Relaxed structures: Pnma SrRuO3(010) on Pnnm FeP2(101)

1 cell of SrRuO3(010) on 1 of FeP2(101), with [001] along [10-1]; the film is strained by +1.5% and +0.9% in the plane and −1.4% along its normal. The learned potential PET-MAD placed the film on the substrate, for up to three pairs of terminations. DFT then relaxed up to 6 Å on each side of the interface, with the rest of the substrate held and the rest of the film rigid, and the same atoms of each slab alone.

The strained slab of Pnma SrRuO3(010) alone (18 O, 6 Ru and 6 Sr atoms), relaxed in r2SCAN+rVV10:
30
Lattice="5.6158 0 0 0 5.6211 0 0 0 23.04" pbc="T T F"
O 3.234 0.001 6.599
O 3.369 2.811 6.598
Ru 4.655 1.301 6.862
Ru 1.95 4.111 6.862
O 0.562 2.663 7.024
O 0.427 5.473 7.025
Sr 1.862 1.236 8.635
Sr 4.742 4.046 8.635
O 4.319 1.415 8.751
O 2.285 4.225 8.751
O 0.641 2.606 10.419
O 0.348 5.416 10.419
Ru 4.718 1.342 10.677
Ru 1.887 4.152 10.677
O 3.163 0.079 10.919
O 3.441 2.889 10.919
O 5.016 1.323 12.599
Sr 1.917 1.469 12.599
O 1.588 4.133 12.599
Sr 4.687 4.279 12.599
O 3.139 0.102 14.312
O 3.465 2.913 14.312
Ru 4.706 1.343 14.534
Ru 1.898 4.154 14.534
O 0.657 2.584 14.756
O 0.331 5.395 14.756
Sr 1.879 1.218 16.469
O 4.396 1.364 16.469
Sr 4.724 4.028 16.469
O 2.208 4.174 16.469
